Relaxed surfaces of LiCo2As2Ga9Ni6 (P2/m)

Miller indices refer to the conventional cell with roughly a = 7.0 Å, b = 8.1 Å, c = 4.8 Å, beta = 90.0°. A slab's termination, or an adsorbate's site, needn't be the most stable one. Unless it was free, the lattice is the bulk crystal's, which may come from another functional.

A (010) slab (4 As, 4 Co, 18 Ga, 2 Li and 12 Ni atoms), relaxed in PBEsol with the first 20 atoms held:
40
Lattice="4.7855 0 0 0.0534 6.9601 0 0 0 28.2036" pbc="T T F"
Ga 0.027 3.48 11.046
Ga 3.12 1.135 11.118
Ni 0.711 1.178 11.093
Ga 1.719 5.825 11.118
Ni 4.128 5.782 11.093
Li 0 0 13.107
As 1.599 2.198 13.107
Co 3.974 2.493 13.107
Co 0.865 4.467 13.107
As 3.239 4.762 13.107
Ga 3.12 1.135 15.096
Ni 0.711 1.178 15.121
Ga 1.719 5.825 15.096
Ni 4.128 5.782 15.121
Ga 0.027 3.48 15.169
Ga 0 0 17.14
Ga 1.768 2.3 17.14
Ni 4.143 2.315 17.14
Ni 0.696 4.646 17.14
Ga 3.071 4.66 17.14
Ga 3.079 1.123 7.006
Ga 0.027 3.48 6.951
Ga 1.76 5.838 7.006
Ni 0.67 1.162 7.14
Ni 4.169 5.798 7.14
Ga 1.762 2.313 9.035
Ga 3.077 4.647 9.035
Ga 0 0 9.097
Ni 4.136 2.34 9.098
Ni 0.703 4.62 9.098
Ga 0.027 3.48 19.059
Ni 0.694 1.14 19.209
Ga 3.095 1.149 19.211
Ga 1.744 5.811 19.211
Ni 4.145 5.82 19.209
Co 3.971 2.541 21.018
Co 0.868 4.419 21.018
As 1.594 2.237 21.195
As 3.245 4.723 21.195
Li 0 0 21.478

A (110) slab (8 As, 8 Co, 36 Ga, 4 Li and 24 Ni atoms), relaxed in PBEsol:
80
Lattice="9.571 0 0 0.0534 10.6541 0 0 0 24.5992" pbc="T T F"
Li 9.352 0.057 6.891
Ga 1.697 8.282 7.528
Ga 6.501 8.288 7.544
Ni 4.103 8.232 7.675
Ni 8.891 8.232 7.685
Ga 7.856 6.05 7.906
Ga 3.064 6.055 7.903
Ni 0.678 6.058 8.029
Ni 5.47 6.072 8.019
Ga 4.803 3.811 8.171
Ga 9.551 3.799 8.165
As 6.411 1.443 8.666
As 1.62 1.474 8.657
Co 4.011 1.645 8.922
Co 8.77 1.646 8.941
Ga 3.151 9.918 9.121
Ni 0.735 9.947 9.164
Ni 5.519 9.945 9.156
Ga 7.93 9.892 9.181
Ga 0.085 7.577 9.767
Ga 4.851 7.587 9.757
Ga 1.715 5.272 10.139
Ni 4.119 5.265 10.128
Ga 6.5 5.283 10.136
Ni 8.907 5.258 10.14
Co 0.871 2.918 10.414
Co 5.662 2.919 10.418
As 3.241 3.096 10.597
As 8.019 3.107 10.615
Ga 0.076 0.704 10.986
Ga 4.847 0.702 10.983
Ga 1.817 9.111 11.38
Ni 4.184 9.13 11.44
Ga 6.595 9.099 11.394
Ni 8.968 9.128 11.439
Ni 0.774 6.836 11.933
Ga 3.169 6.773 11.877
Ni 5.557 6.838 11.925
Ga 7.957 6.772 11.875
Li 0.059 4.546 12.305
Li 4.834 4.547 12.294
Ga 1.724 2.32 12.723
Ni 4.118 2.258 12.666
Ga 6.506 2.322 12.724
Ni 8.906 2.256 12.674
Ni 0.762 10.618 13.159
Ga 3.129 10.637 13.219
Ni 5.549 10.62 13.16
Ga 7.922 10.649 13.205
Ga 0.046 8.392 13.617
Ga 4.817 8.39 13.613
As 1.652 5.998 14.003
As 6.445 5.987 13.984
Co 4.022 6.175 14.185
Co 8.801 6.175 14.182
Ni 0.773 3.829 14.471
Ga 3.177 3.821 14.46
Ni 5.556 3.836 14.459
Ga 7.964 3.811 14.463
Ga 0.041 1.507 14.842
Ga 4.807 1.517 14.832
Ni 4.211 9.801 15.436
Ni 8.998 9.802 15.443
Ga 6.587 9.856 15.418
Ga 1.795 9.83 15.478
Co 0.881 7.449 15.677
Co 5.693 7.447 15.659
As 3.272 7.62 15.942
As 8.052 7.651 15.933
Ga 0.089 5.283 16.428
Ga 4.912 5.295 16.435
Ni 4.214 3.035 16.57
Ni 8.993 3.022 16.58
Ga 1.828 3.039 16.696
Ga 6.608 3.044 16.693
Ni 0.789 0.862 16.924
Ni 5.573 0.862 16.915
Ga 3.195 0.812 17.071
Ga 7.962 0.805 17.055
Li 5.111 9.037 17.709

A (100) slab (8 As, 8 Co, 36 Ga, 4 Li and 24 Ni atoms), relaxed in PBEsol:
80
Lattice="8.0664 0 0 0 9.571 0 0 0 27.9802" pbc="T T F"
Li 0 9.467 6.822
Ga 4.033 9.067 7.054
Ga 2.025 1.619 8.194
Ga 6.041 1.619 8.194
Ga 2.065 6.421 8.194
Ga 6.001 6.421 8.194
Ni 1.948 4.035 8.349
Ni 6.118 4.035 8.349
Ni 2.016 8.826 8.255
Ni 6.051 8.826 8.255
Ga 4.033 3.037 9.133
As 0 3.129 9.177
As 0 7.905 9.172
Ni 4.033 5.399 9.275
Ni 4.033 0.63 9.386
Co 0 0.704 9.43
Co 0 5.561 9.48
Ga 4.033 7.779 9.464
Ga 2.081 4.78 10.54
Ga 5.985 4.78 10.54
Ga 2.06 9.521 10.524
Ga 6.007 9.521 10.524
Co 0 3.892 11.457
Co 0 8.692 11.499
Ga 4.033 1.726 11.627
As 0 1.528 11.734
Ni 4.033 4.08 11.683
Ga 4.033 6.478 11.737
Ni 4.033 8.861 11.735
As 0 6.311 11.754
Ni 2.011 0.655 12.806
Ni 6.055 0.655 12.806
Ni 2.007 5.435 12.83
Ni 6.059 5.435 12.83
Ga 1.981 3.054 12.853
Ga 6.085 3.054 12.853
Ga 1.967 7.845 12.856
Ga 6.099 7.845 12.856
Li 0 4.704 13.981
Ga 4.033 4.685 13.98
Li 0 9.546 14
Ga 4.033 9.564 14
Ga 1.981 1.625 15.128
Ga 6.085 1.625 15.128
Ga 1.967 6.404 15.124
Ga 6.099 6.404 15.124
Ni 2.011 4.023 15.174
Ni 6.055 4.023 15.174
Ni 2.007 8.814 15.15
Ni 6.059 8.814 15.15
As 0 3.151 16.246
Ni 4.033 5.388 16.245
Ga 4.033 7.772 16.243
As 0 7.938 16.226
Ni 4.033 0.599 16.297
Ga 4.033 2.952 16.353
Co 0 0.787 16.523
Co 0 5.558 16.481
Ga 2.081 9.469 17.44
Ga 5.985 9.469 17.44
Ga 2.06 4.729 17.456
Ga 6.007 4.729 17.456
Ga 4.033 6.471 18.516
Co 0 8.689 18.5
Co 0 3.975 18.55
Ni 4.033 4.048 18.594
Ni 4.033 8.851 18.705
As 0 1.55 18.803
Ga 4.033 1.642 18.848
As 0 6.344 18.808
Ni 1.948 0.643 19.631
Ni 6.118 0.643 19.631
Ni 2.016 5.424 19.725
Ni 6.051 5.424 19.725
Ga 2.025 3.059 19.786
Ga 6.041 3.059 19.786
Ga 2.065 7.828 19.786
Ga 6.001 7.828 19.786
Ga 4.033 5.183 20.926
Li 0 4.783 21.158

A (001) slab (6 As, 6 Co, 27 Ga, 3 Li and 18 Ni atoms), relaxed in PBEsol:
60
Lattice="6.9603 0 0 0 8.0664 0 0 0 27.1306" pbc="T T F"
Ga 4.63 4.033 7.047
Ga 1.173 1.81 7.164
Ga 1.173 6.257 7.164
As 4.758 0 7.264
Ni 5.812 2.017 8.016
Ni 2.363 4.033 8.015
Ni 5.812 6.049 8.016
Co 2.475 0 8.056
Ga 0.059 4.033 8.533
Ga 3.528 2.068 8.736
Ga 3.528 5.999 8.736
Li 6.949 0 8.856
Ni 1.229 2.042 9.53
Ni 4.724 4.033 9.474
Ni 1.229 6.024 9.53
Co 4.497 0 9.65
As 2.25 0 10.383
Ga 5.878 2.023 10.417
Ga 5.878 6.043 10.417
Ga 2.351 4.033 10.473
Ga 4.72 4.033 11.828
Ga 1.187 1.997 11.906
Ga 1.187 6.069 11.906
As 4.841 0 11.977
Co 2.548 0 12.754
Ni 5.848 2.017 12.859
Ni 2.389 4.033 12.885
Ni 5.848 6.05 12.859
Li 0.073 0 13.565
Ga 3.554 2.06 13.565
Ga 0.073 4.033 13.565
Ga 3.554 6.007 13.565
Ni 4.718 4.033 14.245
Ni 1.259 2.017 14.272
Ni 1.259 6.05 14.272
Co 4.56 0 14.376
As 2.266 0 15.154
Ga 5.92 1.997 15.225
Ga 5.92 6.069 15.225
Ga 2.388 4.033 15.303
As 4.857 0 16.747
Ga 1.229 2.023 16.714
Ga 4.757 4.033 16.657
Ga 1.229 6.043 16.714
Co 2.61 0 17.48
Ni 5.878 2.042 17.6
Ni 5.878 6.024 17.6
Ni 2.383 4.033 17.657
Li 0.159 0 18.275
Ga 3.579 2.068 18.395
Ga 3.579 5.999 18.395
Ga 0.088 4.033 18.597
Co 4.632 0 19.075
Ni 1.296 2.017 19.115
Ni 4.745 4.033 19.116
Ni 1.296 6.049 19.115
As 2.349 0 19.866
Ga 5.934 1.81 19.967
Ga 5.934 6.257 19.967
Ga 2.477 4.033 20.084

A (010) slab (8 As, 8 Co, 36 Ga, 4 Li and 24 Ni atoms), relaxed in PBEsol:
80
Lattice="4.7855 0 0 0.1069 13.9202 0 0 0 30.1928" pbc="T T F"
Li 4.703 13.841 6.908
As 1.596 2.236 7.045
As 3.252 4.705 7.075
Co 3.97 2.519 7.223
Co 0.871 4.42 7.207
Ga 4.859 10.444 8.912
Ni 0.691 1.111 9
Ga 3.099 1.097 9.019
Ga 1.739 5.895 8.95
Ni 4.159 5.853 8.982
Ga 3.132 8.154 9.001
Ga 1.833 12.722 8.999
Ni 0.735 8.158 9.12
Ni 4.222 12.714 9.131
Ga 0.045 3.484 9.176
Ga 3.087 4.698 11.03
Ga 1.812 9.293 11.041
Ga 1.764 2.286 11.062
Ni 4.132 2.305 11.09
Ni 0.721 4.657 11.097
Ga 4.82 6.965 11.059
Ni 4.194 9.303 11.074
Ni 0.765 11.585 11.087
Ga 3.142 11.599 11.057
Ga 0.143 13.917 11.068
Ga 4.809 3.482 13.045
Ga 0.081 10.442 13.044
Ga 3.12 1.134 13.113
Ni 0.713 1.184 13.09
Ga 1.73 5.829 13.105
Ni 4.137 5.783 13.086
Ni 0.769 8.139 13.076
Ga 3.175 8.101 13.094
Ga 1.783 12.783 13.102
Ni 4.19 12.752 13.093
Li 0.01 0.005 15.102
As 1.605 2.202 15.104
Co 3.978 2.487 15.1
Co 0.868 4.477 15.098
As 3.241 4.765 15.096
Li 0.064 6.965 15.09
As 1.658 9.162 15.089
Co 4.031 9.447 15.093
Co 0.921 11.437 15.095
As 3.295 11.725 15.097
Ga 3.121 1.141 17.099
Ni 0.716 1.179 17.117
Ga 0.028 3.482 17.149
Ga 1.73 5.823 17.091
Ni 4.136 5.792 17.099
Ni 0.766 8.144 17.103
Ga 3.173 8.094 17.08
Ga 4.862 10.442 17.148
Ni 4.19 12.743 17.107
Ga 1.784 12.789 17.088
Ga 4.767 0.005 19.134
Ni 4.14 2.343 19.119
Ni 0.711 4.625 19.106
Ga 3.089 4.639 19.136
Ga 0.09 6.957 19.124
Ga 1.817 9.246 19.131
Ni 4.185 9.266 19.103
Ni 0.775 11.617 19.096
Ga 1.758 2.333 19.152
Ga 3.14 11.658 19.163
Ga 0.098 10.444 21.017
Ni 0.681 1.198 21.073
Ni 4.169 5.754 21.061
Ga 3.078 1.194 21.192
Ga 1.779 5.762 21.194
Ni 0.744 8.071 21.193
Ga 3.153 8.057 21.174
Ni 4.212 12.813 21.21
Ga 1.792 12.855 21.242
Ga 4.806 3.484 21.281
Co 4.023 9.479 22.97
Co 0.925 11.38 22.986
As 1.649 9.196 23.148
As 3.306 11.665 23.118
Li 4.649 6.881 23.285
